Relaxed structures: amorphous Si26As14Te48S12

A learned potential made each cell by melting and quenching, and DFT then relaxed it at 0 K.

A cell of the glass, with its volume free (14 As, 12 S, 26 Si and 48 Te atoms), relaxed in r2SCAN+rVV10:
100
Lattice="15.0347 0 0 0 15.0347 0 0 0 15.0347" pbc="T T T"
Te 9.604 4.072 0.125
As 0.296 7.219 0.276
Te 6.302 7.894 0.305
As 13.817 9.182 0.304
As 2.087 1.389 0.636
Si 0.095 12.874 0.701
Te 13.475 5.417 0.758
Si 0.589 10.546 0.948
Si 4.509 1.281 1.049
S 7.953 11.256 1.366
Te 11.374 12.81 1.68
As 12.185 1.916 1.762
As 2.555 4.532 1.81
Si 7.853 9.155 1.853
Te 10.028 7.891 1.968
Te 4.958 3.5 2.187
Te 3.483 6.891 2.472
Si 1.064 7.529 2.535
Te 5.076 14.332 2.465
Te 8.553 3.813 2.696
Si 12.393 14.798 2.846
Si 1.491 0.88 2.93
Te 14.883 13.878 3.068
Te 1.018 9.937 3.341
Si 10.486 2.387 3.411
As 14.973 2.497 3.755
Si 1.463 4.328 3.971
As 14.942 6.17 4.142
Te 6.928 8.57 4.15
Te 9.379 0.315 4.334
Te 3.464 0.403 4.402
S 11.613 3.434 4.911
As 11.742 14.607 5.129
Te 4.938 11.877 5.282
Te 12.11 8.316 5.542
Te 3.259 4.076 5.738
Si 12.323 1.728 6.011
Te 1.192 7.463 6.05
Si 6.83 10.353 5.979
As 14.734 1.816 6.179
Te 14.416 11.285 6.527
Si 14.197 8.774 6.86
Te 8.766 11.668 6.899
Te 5.998 0.324 7.281
Te 14.43 4.181 7.253
Si 4.702 13.189 7.43
S 6.114 9.006 7.488
As 10.508 8.12 7.605
Te 2.277 13.873 7.716
Si 1.833 4.179 7.818
Te 10.913 1.88 8.071
Te 2.687 9.691 8.145
Te 10.75 5.534 8.168
Si 1.154 11.667 8.241
Te 11.428 14.255 8.737
S 14.036 8.156 8.897
S 2.262 2.501 9.125
S 2.576 5.725 9.122
Te 5.855 3.789 9.161
Si 6.298 10.34 9.155
Si 12.041 8.849 9.337
S 5.269 12.224 9.251
Si 5.916 1.295 9.64
Te 8.75 10.702 9.586
Si 3.488 4.007 10.04
Te 12.028 11.231 10.001
Si 11.822 5.756 10.422
Te 0.066 11.895 10.5
Si 3.291 9.85 10.591
S 13.909 5.282 10.75
Te 8.14 1.218 10.852
S 5.412 9.415 10.865
Te 4.086 0.199 11.048
Te 14.251 1.394 11.021
S 11.434 7.739 11.098
As 7.617 13.748 11.438
Te 12.041 14.829 11.362
As 2.538 11.841 11.635
S 2.317 8.339 11.769
Si 13.308 3.595 11.929
Te 10.814 3.949 11.895
Te 7.628 6.029 11.929
Te 4.858 6.41 12.19
Te 3.538 4.041 12.551
As 8.346 9.972 12.646
Te 14.143 9.882 12.829
Si 5.796 14.466 12.796
Si 1.623 10.041 12.907
Si 8.158 7.798 13.647
Te 9.125 13.441 13.568
Te 10.717 10.162 13.722
Te 5.177 12.314 14.024
Te 14.437 3.409 14.17
Te 6.243 1.453 14.266
Si 7.582 11.551 14.274
As 10.444 7.624 14.458
Te 1.94 14.061 14.514
Te 12.977 13.422 14.559
S 2.381 10.015 14.919
Te 10.332 1.455 14.974

A cell of the glass, with its volume free (14 As, 12 S, 26 Si and 48 Te atoms), relaxed in r2SCAN+rVV10:
100
Lattice="14.9807 0 0 0 14.9807 0 0 0 14.9807" pbc="T T T"
Te 13.911 11.179 0.271
Te 8.991 13.522 0.381
Si 2.702 14.329 0.359
As 4.221 7.431 0.588
As 14.907 5.874 0.932
As 4.749 5.05 0.98
Te 0.188 14.748 0.972
Si 13.125 4.331 1.184
Si 7.147 5.116 1.162
Te 3.944 1.315 1.279
Si 5.548 12.068 1.32
As 8.19 7.241 1.443
Te 3.021 12.062 1.481
Si 0.578 2.259 1.733
Si 6.051 8.093 2.02
Te 11.002 5.409 2.06
S 13.677 2.807 2.6
Te 6.618 13.996 2.641
Te 6.712 10.412 2.75
S 0.828 8.853 2.75
Te 12.029 13.441 2.93
As 2.275 1.819 3.302
Si 4.415 5.29 3.35
Te 7.91 4.362 3.478
Te 11.987 9.169 3.718
Te 0.972 14.638 3.861
Te 1.979 5.236 3.977
As 5.682 7.128 4.213
Te 5.512 3.231 4.343
Si 14.414 9.315 4.304
Si 1.741 7.724 4.356
Si 12.413 11.51 4.524
Te 8.985 0.661 4.656
Te 4.742 13.698 4.772
S 14.526 11.355 4.943
Si 11.09 14.334 5.089
Te 3.859 8.741 5.2
S 0.158 7.966 5.799
S 12.17 0.89 6.188
Te 8.991 7.58 6.437
Te 10.97 12.205 6.448
Te 7.195 10.608 6.491
Si 10.194 1.558 6.692
Te 12.145 4.88 6.748
As 6.49 13.215 6.709
As 9.736 3.918 6.763
Te 2.627 1.874 6.876
Te 2.527 12.305 7.109
Te 5.799 4.527 7.547
As 6.494 1.997 7.606
S 2.005 5.48 8.148
Si 4.729 12.9 8.279
Te 9.244 0.139 8.627
Si 4.418 1.424 8.605
Si 8.25 7.369 8.722
Te 0.772 13.755 8.651
Si 2.003 3.433 8.76
Si 6.819 9.932 8.883
Te 5.719 7.665 9.023
Si 9.273 3.897 9.099
Si 13.031 4.468 9.069
Te 14.716 2.651 9.552
S 4.46 14.54 9.619
Te 13.742 6.814 9.721
As 7.737 2.124 9.754
Si 1.24 6.412 9.922
S 8.875 5.769 10.032
Te 8.953 9.408 10.146
S 2.258 8.265 10.209
Te 5.225 11.33 10.168
Te 11.79 14.392 10.197
Te 5.522 4.459 10.339
As 3.592 2.719 10.424
Te 11.309 3.258 10.444
Si 0.539 12.492 10.802
Te 14.101 10.415 10.942
S 8.398 13.327 11.57
S 1.789 5.441 11.751
As 13.842 13.748 11.92
Si 2.571 7.419 12.182
Si 10.457 13.502 12.15
Te 2.376 12.17 12.492
S 11 11.517 12.753
Si 13.135 11.669 12.935
Te 4.964 7.568 12.976
As 2.935 14.693 12.98
Te 14.905 0.813 13.078
Te 10.47 6.851 13.138
Te 5.679 0.425 13.205
Si 7.325 13.53 13.441
As 14.227 6.947 13.733
Te 12.383 3.575 13.872
Te 1.259 8.62 13.935
Te 6.034 11.427 13.874
Te 10.727 0.211 13.996
Te 8.37 8.441 14.066
Te 8.141 3.634 14.325
Te 12.456 8.712 14.59
Si 10.334 4.822 14.655
Te 1.23 3.814 14.842

A cell of the glass, with its volume free (14 As, 12 S, 26 Si and 48 Te atoms), relaxed in r2SCAN+rVV10:
100
Lattice="15.0165 0 0 0 15.0165 0 0 0 15.0165" pbc="T T T"
Te 5.83 8.054 0.239
Si 4.157 13.796 0.15
S 5.568 0.443 0.275
Te 9.033 0.854 0.382
Si 12.886 10.47 0.439
Te 0.113 1.11 0.536
Si 4.149 9.943 0.51
Si 11.523 0.803 0.646
Te 10.432 11.158 0.757
Te 14.605 12.016 1.495
Te 12.927 8.306 1.706
Te 0.87 6.132 1.854
Te 12.098 4.155 2.097
Te 2.737 13.633 2.052
Te 9.063 7.255 2.355
Si 10.661 9.215 2.354
Te 2.776 2.416 2.516
S 11.988 0.217 2.638
Te 7.497 13.191 2.586
Si 13.996 0.952 2.818
Te 3.343 10.422 2.856
Te 6.652 2.73 3.04
Si 1.074 4.081 3.335
Te 5.22 6.435 3.529
As 13.872 3.122 3.785
Si 3.489 8.187 4.035
Si 1.461 7.065 4.108
Si 4.469 3.003 4.282
As 6.83 11.385 4.311
Te 0.032 14.306 4.407
Te 10.44 10.045 4.712
Si 9.368 7.765 4.799
Te 14.946 8.879 5.012
As 8.513 13.129 4.981
Te 7.993 2.775 5.447
As 1.695 5.075 5.431
Te 4.756 12.676 5.387
As 4.188 5.022 5.515
Te 10.993 6.063 5.72
S 4.309 1.467 5.77
S 3.726 8.875 6.09
Te 0.693 1.291 6.16
Te 7.254 7.827 6.168
Si 6.691 13.951 6.287
Si 6.299 1.253 6.549
Te 11.576 0.012 6.734
Si 1.709 9.193 6.782
Te 12.526 12.457 7.005
Si 13.662 1.087 7.662
Te 1.473 11.506 7.699
Te 13.018 3.519 7.993
Si 10.304 6.71 8.07
S 1.113 7.62 8.142
Te 9.01 8.895 8.079
Te 7.438 12.957 8.499
As 3.98 11.741 8.644
Te 8.711 4.848 8.685
Te 6.503 1.994 8.946
Te 3.622 14.368 8.971
S 12.032 6.96 9.336
Te 4.911 8.471 9.31
Si 12.853 12.895 9.449
Te 3.661 5.118 9.565
Si 2.628 7.416 9.637
As 1.733 3.316 9.665
Si 6.019 14.653 9.692
Te 14.362 14.934 9.799
S 13.608 11.055 10.252
As 0.133 5.036 10.453
Te 10.563 13.345 10.47
As 13.202 3.509 10.608
Si 11.799 5.435 10.844
Si 9.587 4.755 11.021
Te 3.869 11.702 11.257
S 1.695 8.179 11.407
Te 10.074 9.981 11.378
Te 9.626 2.364 11.725
As 5.227 9.5 11.708
As 1.96 2.468 12.032
Te 6.861 14.464 12.054
Si 13.261 11.536 12.315
Te 4.519 2.89 12.366
As 8.219 6.182 12.437
Si 3.348 8.432 12.746
As 10.934 12.106 12.714
Te 0.208 13.071 12.702
Te 0.967 4.753 12.949
Te 12.427 6.266 13.136
Si 4.976 0.605 13.254
Te 10.117 7.897 13.31
S 3.195 14.477 13.332
S 13.491 9.766 13.494
Te 4.138 6.32 13.897
Si 9.846 2.926 14.185
S 2.43 9.627 14.294
S 12.185 14.302 14.279
Te 8.082 4.735 14.576
Te 5.637 11.753 14.621
As 12.227 2.917 14.778
Si 14.22 13.894 14.842

A cell of the glass, with its volume free (14 As, 12 S, 26 Si and 48 Te atoms), relaxed in r2SCAN+rVV10:
100
Lattice="14.8334 0 0 0 14.8334 0 0 0 14.8334" pbc="T T T"
Si 7.145 1.664 0.429
Te 12.453 4.304 0.378
Si 12.941 9.406 0.391
Te 8.642 3.643 0.589
Te 0.146 7.987 0.557
Si 5.002 9.741 0.605
Si 4.298 4.342 0.669
Te 6.134 6.098 0.75
S 13.291 11.454 0.925
S 1.8 12.709 0.988
Si 1.348 2.588 1.106
Te 9.105 11.402 1.318
S 11.332 8.382 1.418
S 5.172 11.55 1.7
Te 13.759 2.406 1.884
Te 4.387 7.827 2.111
Si 4.092 0.387 2.276
Si 3.211 11.976 2.432
Te 6.567 0.654 2.672
Te 14.107 6.438 2.67
Si 10.061 9.505 2.781
As 2.608 2.088 3.125
Te 4.437 3.946 3.107
Te 10.331 5.986 3.232
As 8.369 7.778 3.209
S 3.708 13.644 3.67
Te 1.934 10.267 3.757
Te 10.39 14.027 3.821
Te 0.096 12.314 4.105
Te 9.445 3.613 4.316
Te 1.409 6.244 4.338
S 7.59 11.361 4.467
Te 14.271 0.772 4.927
Te 11.243 10.268 4.888
Si 9.467 12.1 5.212
S 13.058 4.436 5.419
Si 12.106 14.565 5.703
Te 7.87 7.746 5.793
As 1.297 13.951 5.768
Te 4.636 2.069 6.144
Si 11.199 3.574 6.137
Te 4.627 9.725 6.079
Si 7.082 10.11 6.154
Te 0.213 7.907 6.325
As 3.65 12.096 6.661
Te 6.933 14.392 6.688
Te 2.029 2.7 6.937
Si 13.442 6.02 6.891
As 10.991 1.346 7.037
Te 12.75 12.631 7.295
As 9.141 13.093 7.397
Te 11.278 6.95 7.77
As 0.353 13.451 8.03
Si 7.966 11.166 8.091
Si 5.228 13.124 8.143
As 10.492 4.5 8.18
Te 1.719 11.179 8.229
As 12.995 1.526 8.481
As 14.593 4.96 8.633
As 5.289 1.991 8.811
S 3.729 5.489 8.794
Si 3.336 3.372 8.979
Te 13.585 9.094 8.984
Si 12.584 3.798 9.126
Te 5.956 8.156 9.407
Te 9.676 9.893 9.421
S 6.366 11.766 9.406
Te 3.75 14.556 9.541
Te 7.006 3.932 9.974
Si 14.335 6.915 10.032
Si 12.013 0.749 10.506
As 9.819 1.757 10.538
Te 11.834 13.08 10.546
Si 3.107 5.688 10.837
Si 6.365 6.115 10.879
Si 7.814 9.017 10.876
Te 1.706 7.742 10.955
Te 2.207 3.357 11.236
Si 12.382 3.857 11.429
Te 7.979 0.201 11.496
As 10.111 3.644 12.091
Te 8.444 6.95 12.149
Te 13.281 6.046 12.226
Te 13.506 1.736 12.302
S 4.69 6.111 12.256
Te 0.595 12.614 12.349
Te 7.302 11.008 12.426
Te 12.646 9.568 12.724
Te 11.391 13.372 13.305
S 4.112 13.706 13.415
Te 3.435 9.943 13.472
Si 13.306 11.83 13.628
Te 5.074 2.377 13.902
Si 2.561 12.269 13.891
As 10.781 2.493 14.183
Te 8.09 14.454 14.185
S 1.558 1.034 14.456
Te 7.602 9.481 14.724
Si 3.549 0.387 14.802
Te 1.915 4.814 14.813

A cell of the glass, with its volume free (14 As, 12 S, 26 Si and 48 Te atoms), relaxed in r2SCAN+rVV10:
100
Lattice="14.8697 0 0 0 14.8697 0 0 0 14.8697" pbc="T T T"
Si 4.089 0.16 0.231
Te 2.648 12.926 0.185
Te 13.612 4.099 0.59
Te 4.319 4.286 0.761
Si 13.906 7.949 0.924
Te 10.459 9.73 1.048
Te 6.424 14.423 0.999
Te 6.211 10.038 1.196
Te 0.608 5.997 1.364
S 10.776 6 1.597
As 3.633 9.993 1.704
As 7.974 4.035 1.894
Te 2.743 1.457 1.975
As 6.135 5.698 2.078
Si 11.85 7.817 2.068
Te 0.082 9.952 2.167
Te 12.215 1.345 2.301
As 0.644 14.735 2.275
Te 3.227 7.49 2.721
Si 9.414 5.486 3.149
Te 12.265 12.177 3.24
Si 6.445 11.277 3.372
Te 5.32 13.538 3.379
Te 10.692 14.407 3.681
Te 7.03 2.527 3.836
Te 8.24 7.619 3.839
S 8.545 11.414 3.792
As 14.347 1.43 3.892
Te 1.589 12.984 3.999
Te 5.193 4.555 4.352
As 12.279 7.976 4.455
Si 14.53 8.945 4.451
Te 13.036 5.458 4.596
Si 14.109 12.736 4.882
Te 10.562 4.282 5.052
Te 1.828 7.684 5.079
Te 5.203 9.983 5.166
As 13.494 -0.001 5.766
Te 2.758 0.708 5.799
Si 8.372 11.633 5.917
Si 7.978 7.54 6.368
Te 14.449 10.688 6.358
S 7.349 13.441 6.463
Si 7.224 9.756 6.695
Si 0.568 0.59 7.044
Te 10.564 12.018 7.049
Te 5.8 6.355 7.061
Te 9.891 1.318 7.31
S 14.702 2.621 7.3
Te 3.605 2.963 7.337
Te 7.398 2.44 7.421
Te 10.147 6.745 7.37
Si 8.988 13.865 7.786
Te 1.199 5.992 8.321
Si 1.416 3.491 8.42
Te 4.728 11.629 8.416
As 6.695 9.989 9.004
As 0.772 14.189 9.1
As 5.352 7.936 9.157
Te 12.245 13.974 9.208
Te 13.29 8.553 9.284
Te 10.573 8.473 9.576
Te 3.293 14.677 9.701
As 12.66 1.603 9.866
Si 7.579 2.775 9.934
S 12.731 4.816 10.014
Si 14.263 6.306 10.088
Te 8.167 13.752 10.183
Si 0.053 1.121 10.498
S 1.331 2.859 10.472
Te 8.433 5.08 10.453
S 5.611 2.269 10.591
Si 3.804 12.365 10.578
Si 6.482 6.661 10.807
Si 8.948 1.145 10.99
As 13.033 12.246 11.049
S 2.074 11.39 11.417
Si 11.183 1.53 11.719
Te 4.346 5.681 11.706
Te 10.812 11.191 12.087
Si 12.544 4.734 12.18
Te 0.694 6.154 12.297
S 5.132 12.15 12.261
Si 5.865 2.295 12.716
S 10.905 3.449 12.693
Te 7.36 8.109 12.704
Te 0.42 0.31 12.84
Si 13.197 13.801 12.82
As 14.573 3.839 13.02
Te 11.603 6.92 13.098
S 4.066 1.193 13.216
Si 3.321 11.434 13.154
S 11.455 0.084 13.3
Te 8.037 1.234 13.39
Si 5.627 4.506 13.508
As 13.612 8.59 13.486
Te 7.821 5.752 14.114
Te 3.054 9.135 14.15
Si 12.116 10.365 14.089
Te 13.741 12.236 14.679

A cell of the glass, with its volume free (14 As, 12 S, 26 Si and 48 Te atoms), relaxed in r2SCAN+rVV10:
100
Lattice="15.1084 0 0 0 15.1084 0 0 0 15.1084" pbc="T T T"
S 5.181 13.647 0.225
Si 8.497 4.876 0.597
Te 6.051 4.613 1.037
Te 7.055 10.478 1.007
Si 7.098 13.023 1.003
Te 3.855 7.868 1.231
Te 14.44 12.614 1.331
Te 2.373 0.495 1.43
Te 11.056 9.29 1.383
Si 12.602 14.328 1.384
Te 2.589 11.325 1.755
Te 1.573 4.459 1.894
Te 14.621 7.987 1.858
S 10.724 13.402 1.945
Si 3.803 13.539 1.858
Si 1.771 6.943 2.307
Si 0.458 14.473 2.633
Te 13.609 0.963 2.899
Te 9.493 5.132 2.889
Te 8.836 9.882 3.014
Te 7.535 14.148 3.185
Si 7.014 4.862 3.367
Te 5.036 13.317 4.065
Si 15.063 8.082 4.34
S 2.014 7.412 4.377
Te 6.491 2.663 4.461
Te 5.894 6.851 4.453
Te 14.849 10.578 4.619
Te 1.536 13.703 4.81
As 2.952 0.851 4.878
Te 13.546 6.415 5.46
Te 0.945 2.332 5.714
As 7.045 10.647 6.13
Te 2.822 4.29 6.166
Te 9.029 8.923 6.426
Si 7.383 7.018 6.49
Si 7.797 3.112 6.573
Te 9.171 5.245 6.612
Te 9.588 1.308 6.685
Te 3.526 10.418 6.809
Si 14.517 10.328 7.084
As 12.37 9.31 7.165
Te 4.048 0.389 7.265
Te 8.166 12.732 7.258
Te 11.857 2.885 7.425
Si 4.091 2.846 7.83
Te 0.945 8.496 7.912
Si 5.629 9.862 7.915
As 13.559 7.271 7.954
As 14.566 12.587 7.977
As 12.102 12.682 8.162
As 6.286 3.681 8.328
Te 5.943 7.38 8.512
Te 14.678 4.004 8.765
Si 11.96 10.497 9.128
As 13.306 1.932 9.373
Si 8.133 11.631 9.516
As 6.564 1.601 9.616
S 6.175 10.827 9.817
Te 3.059 3.234 10.148
Si 14.836 11.747 10.16
As 9.901 10.149 10.287
Te 2.2 11.272 10.307
Te 11.937 13.903 10.51
Te 8.947 1.862 10.608
S 13.481 10.131 10.634
Te 0.764 0.02 10.908
S 8.348 13.017 11.179
Si 5.238 2.665 11.287
Te 14.316 5.836 11.43
Te 4.774 14.148 11.373
S 12.322 2.396 11.466
S 10.041 5.285 11.506
Si 10.248 12.105 11.582
Si 2.413 13.373 11.675
As 14.18 13.316 11.835
Si 8.66 3.773 12.194
Te 6.332 4.728 12.254
Te 4.927 8.247 12.422
Si 13.614 3.7 12.492
Te 11.731 8.353 12.919
Te 4.911 1.1 13.202
Si 10.562 6.205 13.343
S 2.643 5.576 13.368
Te 4.961 10.848 13.354
Te 1.143 9.195 13.6
Te 0.454 2.581 13.662
As 11.194 11.714 13.738
S 1.803 13.039 13.72
Si 3.072 7.579 13.981
As 14.322 6.452 14.123
Te 11.907 0.15 14.226
As 9.831 9.689 14.235
Si 2.62 11.132 14.318
Te 9.388 2.87 14.454
S 8.807 6.632 14.483
Te 12.331 4.689 14.601
Si 0.975 4.883 14.585
S 8.241 14.038 14.573
Si 10.255 13.505 14.964
